Relaxed surfaces of BaIr2B2 (I4/mmm)

Miller indices refer to the conventional cell with roughly a = 3.9 Å, c = 11.4 Å. A slab's termination, or an adsorbate's site, needn't be the most stable one. Unless it was free, the lattice is the bulk crystal's, which may come from another functional.

A (101) slab (8 B, 4 Ba and 8 Ir atoms), relaxed in r2SCAN:
20
Lattice="3.9364 0 0 -1.9682 6.0616 0 0 0 29.3325" pbc="T T F"
B 1.968 2.351 7.886
Ir 0 2.487 8.364
Ba 1.968 5.273 8.519
Ir 1.968 1.651 10.098
B 0 2.206 10.321
B 1.968 0.19 11.608
Ir 0 0.795 11.886
Ba 1.968 3.548 12.784
Ir 1.968 0.142 13.733
B 0 0.889 13.988
B 0 4.843 15.344
Ir 1.968 5.59 15.6
Ba 1.968 2.184 16.549
Ir 0 4.937 17.447
B 1.968 5.542 17.724
B 0 3.526 19.011
Ir 1.968 4.081 19.235
Ba 1.968 0.459 20.813
Ir 0 3.246 20.968
B 1.968 3.381 21.447

A (112) slab (12 B, 6 Ba and 12 Ir atoms), relaxed in r2SCAN:
30
Lattice="5.5669 0 0 0 6.3731 0 0 0 30.1489" pbc="T T F"
B 0 3.302 8.149
Ba 2.783 5.398 8.259
Ir 1.398 2.129 8.925
Ir 4.169 2.129 8.925
B 0 0.845 9.726
B 2.783 2.096 10.461
Ir 1.394 0.736 11.317
Ir 4.173 0.736 11.317
Ba 0 3.96 11.273
B 2.783 5.842 12.243
B 0 0.817 12.897
Ba 2.783 2.707 13.841
Ir 1.394 5.9 13.825
Ir 4.173 5.9 13.825
B 0 4.582 14.734
B 2.783 6.028 15.415
Ba 0 1.529 16.308
Ir 1.389 4.71 16.324
Ir 4.178 4.71 16.324
B 2.783 3.42 17.252
B 0 4.768 17.906
Ir 1.39 3.5 18.832
Ir 4.177 3.5 18.832
Ba 2.783 0.276 18.876
B 0 2.14 19.688
B 2.783 3.391 20.423
Ir 1.386 2.107 21.224
Ir 4.181 2.107 21.224
Ba 0 5.211 21.89
B 2.783 0.935 22

A (105) slab (24 B, 12 Ba and 24 Ir atoms), relaxed in r2SCAN:
60
Lattice="7.8728 0 0 -1.9682 11.3892 0 0 0 27.6891" pbc="T T F"
Ba 0.018 0.505 7.953
Ir 5.917 4.949 8.819
Ir 1.958 4.963 8.832
B 5.884 2.937 8.87
B 1.991 2.952 8.884
B 0 5.467 8.952
B 3.94 5.346 9.109
Ir 0.001 3.136 9.354
Ir 3.938 3.132 9.414
Ba 1.969 8.11 9.807
Ba 5.901 7.972 9.929
Ir 1.971 1.411 10.372
Ir 5.904 1.409 10.366
B 0.006 10.722 10.653
B 3.931 10.725 10.663
B 0 1.79 10.964
B 3.939 1.824 11.03
Ir 1.968 11.119 11.333
Ir 5.906 11.086 11.315
Ba 1.975 4.593 11.884
Ba 5.898 4.553 11.899
Ir -0.001 9.401 12.308
Ir 3.938 9.397 12.307
B 0.002 7.329 12.677
B 3.935 7.322 12.682
B 1.969 9.818 12.975
B 5.905 9.809 12.99
Ir 1.968 7.725 13.329
Ir 5.905 7.721 13.335
Ba 1.973 1.196 13.839
Ba 5.9 1.175 13.85
Ir 0 6.039 14.354
Ir 3.937 6.034 14.36
B 3.936 3.942 14.714
B 0 3.951 14.699
B 1.97 6.437 15.007
B 5.903 6.431 15.012
Ir 1.967 4.363 15.382
Ir 5.905 4.359 15.382
Ba 0.007 9.207 15.79
Ba 3.93 9.167 15.805
Ir 3.937 2.641 16.357
Ir -0.001 2.674 16.374
B 3.934 0.547 16.659
B 0 0.581 16.725
B 1.973 3.035 17.026
B 5.899 3.038 17.036
Ir 1.969 0.962 17.323
Ir 5.902 0.959 17.317
Ba 0.004 5.788 17.76
Ba 3.936 5.649 17.882
Ir 1.966 10.628 18.275
Ir 5.904 10.623 18.335
B 1.964 8.414 18.58
B 5.905 8.293 18.737
B 0.021 10.823 18.819
B 3.914 10.808 18.805
Ir -0.013 8.81 18.87
Ir 3.946 8.797 18.857
Ba -0.018 1.865 19.736

A (305) slab (18 B, 9 Ba and 18 Ir atoms), relaxed in r2SCAN:
45
Lattice="3.9364 0 0 -1.9682 19.8157 0 0 0 26.2477" pbc="T T F"
B 0 7.541 8.053
Ba 1.968 4.359 8.518
Ir 1.968 7.581 8.556
B 1.968 13.475 8.917
Ba 0 10.312 9.117
B 0 1.597 9.233
Ir 1.968 1.119 9.312
Ir 0 13.556 9.409
Ir 0 6.519 10.174
B 0 19.13 10.215
Ba 1.968 16.167 10.286
B 1.968 7.063 10.457
Ir 1.968 19.498 10.589
Ir 1.968 12.559 11.032
B 0 13.098 11.342
B 0 4.95 11.541
Ir 1.968 5.52 11.896
Ba 1.968 2.06 12.186
B 1.968 10.868 12.259
Ir 0 18.376 12.255
Ir 0 11.428 12.649
B 1.968 18.978 12.577
Ba 0 7.997 13.124
Ir 0 4.567 13.599
B 0 16.832 13.67
B 1.968 5.127 13.989
Ir 1.968 17.435 13.993
Ba 1.968 13.935 14.062
Ir 1.968 10.475 14.352
B 0 11.045 14.706
B 0 2.897 14.906
Ir 1.968 3.436 15.216
Ir 0 16.312 15.658
B 1.968 8.932 15.791
B 1.968 16.68 16.032
Ba 0 19.644 15.962
Ir 0 9.475 16.074
Ir 0 2.439 16.839
Ir 1.968 14.875 16.936
B 0 14.398 17.015
Ba 0 5.683 17.131
B 1.968 2.52 17.331
Ir 1.968 8.414 17.692
Ba 1.968 11.635 17.73
B 0 8.454 18.195

A (102) slab (14 B, 7 Ba and 14 Ir atoms), relaxed in r2SCAN:
35
Lattice="3.9364 0 0 0 13.9088 0 0 0 26.4097" pbc="T T F"
B 0 7.037 8.08
Ba 1.968 3.966 8.251
Ir 1.968 7.05 8.578
Ir 1.968 0.724 8.715
B 0 1.205 8.766
Ba 0 9.677 9.411
B 1.968 12.72 9.394
Ir 0 13.085 9.819
Ir 0 5.961 10.173
B 1.968 6.488 10.48
Ir 1.968 11.811 11.347
B 0 4.279 11.407
Ba 1.968 1.436 11.692
Ir 1.968 4.832 11.804
B 0 12.459 11.787
B 1.968 10.109 12.554
Ir 0 10.704 12.964
Ba 0 7.225 13.205
Ir 0 3.745 13.445
B 1.968 4.34 13.856
B 0 1.99 14.622
Ir 1.968 9.617 14.605
Ba 1.968 13.013 14.717
B 0 10.17 15.002
Ir 1.968 2.638 15.063
B 1.968 7.961 15.929
Ir 0 8.488 16.237
Ir 0 1.364 16.591
B 1.968 1.729 17.016
Ba 0 4.772 16.999
B 0 13.244 17.644
Ir 1.968 13.725 17.695
Ir 1.968 7.399 17.832
Ba 1.968 10.483 18.159
B 0 7.412 18.33

A (103) slab (12 B, 6 Ba and 12 Ir atoms), relaxed in r2SCAN:
30
Lattice="3.9364 0 0 -1.9682 8.23 0 0 0 30.8818" pbc="T T F"
Ir 1.968 2.252 8.325
B 0 2.732 8.382
Ba 1.968 5.554 8.45
B 1.968 0.273 8.752
Ir 0 0.56 9.218
Ir 0 7.326 10.568
B 1.968 7.897 11.088
Ba 1.968 2.568 11.341
B 0 5.451 11.486
Ir 1.968 5.975 11.991
Ir 0 4.581 13.391
B 1.968 5.13 13.944
Ba 0 7.985 14.04
B 0 2.63 14.209
Ir 1.968 3.175 14.764
Ir 0 1.746 16.118
B 1.968 2.291 16.673
Ba 0 5.166 16.842
B 1.968 8.021 16.938
Ir 1.968 0.34 17.491
Ir 1.968 7.176 18.89
B 0 7.7 19.396
Ba 0 2.353 19.541
B 1.968 5.254 19.794
Ir 0 5.825 20.314
Ir 1.968 4.361 21.664
B 0 4.648 22.13
Ba 1.968 7.597 22.432
B 1.968 2.189 22.5
Ir 0 2.669 22.556

A (305) slab (36 B, 18 Ba and 36 Ir atoms), relaxed in r2SCAN:
90
Lattice="7.8728 0 0 -1.9682 19.8157 0 0 0 26.0499" pbc="T T F"
Ba 0.001 0.533 8.03
B 0 9.332 8.301
B 3.936 9.333 8.301
Ir 1.969 16.794 8.391
B 0.028 17.372 8.525
B 3.91 17.372 8.524
Ir 5.905 16.99 8.562
Ir 1.968 9.399 8.796
Ir 5.905 9.394 8.793
Ba 1.969 6.172 8.918
Ba 5.902 6.169 8.918
B 1.969 15.029 9.338
B 5.905 15.146 9.411
B 0 3.296 9.545
B 3.936 3.251 9.542
Ba -0.003 12.067 9.555
Ba 3.94 12.068 9.554
Ir 1.959 2.831 9.752
Ir 5.913 2.83 9.752
Ir 0.002 15.514 9.777
Ir 3.936 15.514 9.777
Ir 0 8.438 10.454
Ir 3.937 8.439 10.455
B 1.968 9.012 10.741
B 5.905 9.013 10.741
B 1.974 1.165 10.897
B 5.898 1.164 10.896
Ir 0 1.532 11.221
Ir 3.936 1.59 11.223
Ba 1.964 18.063 11.228
Ir 1.969 14.344 11.379
Ir 5.905 14.378 11.41
Ba 5.902 17.955 11.448
B 0.001 6.854 11.803
B 3.936 6.854 11.802
B 0.018 15.023 11.785
B 3.92 15.021 11.785
Ir 1.968 7.447 12.17
Ir 5.905 7.444 12.168
Ba 1.964 4.015 12.592
Ba 5.907 4.014 12.593
B 1.968 12.777 12.783
B 5.906 12.783 12.77
Ir 1.968 0.586 12.963
Ir 5.904 0.584 12.962
Ir 0.001 13.367 13.088
Ir 3.937 13.365 13.087
B -0.001 1.168 13.28
B 3.937 1.174 13.267
Ba -0.003 9.936 13.457
Ba 3.94 9.936 13.457
Ir 0 6.507 13.882
Ir 3.936 6.504 13.88
B 1.969 7.097 14.248
B 5.904 7.097 14.247
B 0.017 18.745 14.265
B 3.918 18.744 14.265
Ba 5.908 15.812 14.601
Ir 5.904 19.389 14.64
Ir 1.968 19.422 14.671
Ir 1.968 12.361 14.827
Ir 5.905 12.419 14.829
Ba 1.972 15.703 14.822
B 0.007 12.787 15.154
B 3.93 12.786 15.153
B 0 4.938 15.309
B 3.937 4.939 15.309
Ir 1.968 5.512 15.595
Ir 5.905 5.513 15.596
Ir -0.009 11.121 16.298
Ir 3.945 11.12 16.298
Ir 0 18.253 16.273
Ir 3.935 18.253 16.273
Ba 1.964 1.883 16.496
Ba 5.908 1.884 16.495
B 1.968 10.7 16.508
B 5.905 10.655 16.504
B 5.904 18.62 16.639
B 1.967 18.738 16.712
Ba 0.002 7.782 17.132
Ba 3.936 7.779 17.132
Ir 0 4.557 17.257
Ir 3.936 4.552 17.254
B 0.026 16.394 17.526
B 3.908 16.395 17.525
Ir 5.904 16.777 17.488
B 1.968 4.618 17.749
B 5.904 4.619 17.749
Ir 1.967 16.973 17.659
Ba 5.903 13.418 18.02

A (215) slab (16 B, 8 Ba and 16 Ir atoms), relaxed in r2SCAN:
40
Lattice="8.4621 0 0 -3.8842 7.5179 0 0 0 26.7288" pbc="T T F"
Ba -0.127 2.822 8.103
B -1.366 6.041 8.115
Ir 5.459 4.963 8.469
Ir 1.647 0.08 8.945
B 4.282 3.443 9.102
B 4.453 6.6 9.119
Ba 5.023 0.195 9.481
Ir 2.568 2.616 9.706
Ir 3.307 5.205 10.159
B 1.537 4.19 10.513
B 1.59 1.106 10.752
Ir 8.113 0.255 10.88
Ba -1.79 5.264 11.277
Ir 0.562 2.735 11.655
B 7.172 1.84 11.881
B 3.335 6.215 11.978
Ir 1.47 5.292 12.299
Ba 3.92 2.779 12.609
Ir 6.273 0.301 12.975
B 0.483 6.907 13.232
B 0.654 3.736 13.497
Ir -1.251 2.825 13.754
Ba 1.101 0.346 14.12
Ir -0.332 5.352 14.43
B 6.312 1.285 14.848
B -2.198 4.428 14.75
Ir 4.46 0.39 15.074
Ba 2.928 5.38 15.452
Ir 5.371 2.871 15.849
B 3.431 2.02 15.977
B -0.399 6.453 16.216
Ir -2.17 5.439 16.57
Ir 2.454 0.509 17.022
Ba -0.001 2.931 17.247
B 5.146 4.044 17.61
B -3.145 7.201 17.626
Ir 3.375 3.046 17.784
Ir 4.141 5.68 18.259
Ba 5.149 0.304 18.626
B 2.504 4.602 18.613

A (314) slab (18 B, 9 Ba and 18 Ir atoms), relaxed in r2SCAN:
45
Lattice="6.3731 0 0 2.4313 12.2082 0 0 0 26.0761" pbc="T T F"
Ir 2.119 0.305 8.099
Ba 5.576 2.016 8.111
B 3.635 10.76 8.21
Ir 3.228 8.991 9.131
Ba 6.615 10.288 9.147
Ir 2.184 2.815 9.187
B 3.54 4.23 9.155
B 2.469 7.119 9.266
B 2.174 0.913 9.986
Ba 5.396 6.526 10.011
Ir 2.148 5.352 10.171
Ir 3.331 11.481 10.278
B 0.826 3.675 10.453
B 3.23 9.55 11.024
Ir 2.061 7.828 11.339
Ir 0.76 1.777 11.38
B 5.903 0.128 11.586
Ba 3.988 3.088 11.982
B 1.992 5.938 12.161
Ir 8.333 10.414 12.442
Ir 7.125 4.303 12.468
B 7.125 8.711 12.713
Ba 5.157 11.665 13.038
B 0.759 2.411 13.363
Ir 5.923 0.708 13.634
Ir 7.131 6.82 13.608
B 5.892 5.185 13.915
Ba 3.895 8.035 14.094
B 8.354 10.995 14.491
Ir 5.822 3.294 14.737
Ir 7.123 9.346 14.696
B 4.654 1.572 15.052
B 7.058 7.447 15.623
Ir 6.984 11.85 15.798
Ir 5.736 5.771 15.905
Ba 2.488 4.597 16.065
B 5.709 10.209 16.09
B 5.414 4.004 16.81
Ba 1.269 0.834 16.929
Ir 4.655 2.132 16.945
B 4.343 6.893 16.921
Ir 5.7 8.307 16.889
B 4.249 0.363 17.866
Ba 2.307 9.106 17.965
Ir 5.764 10.817 17.977
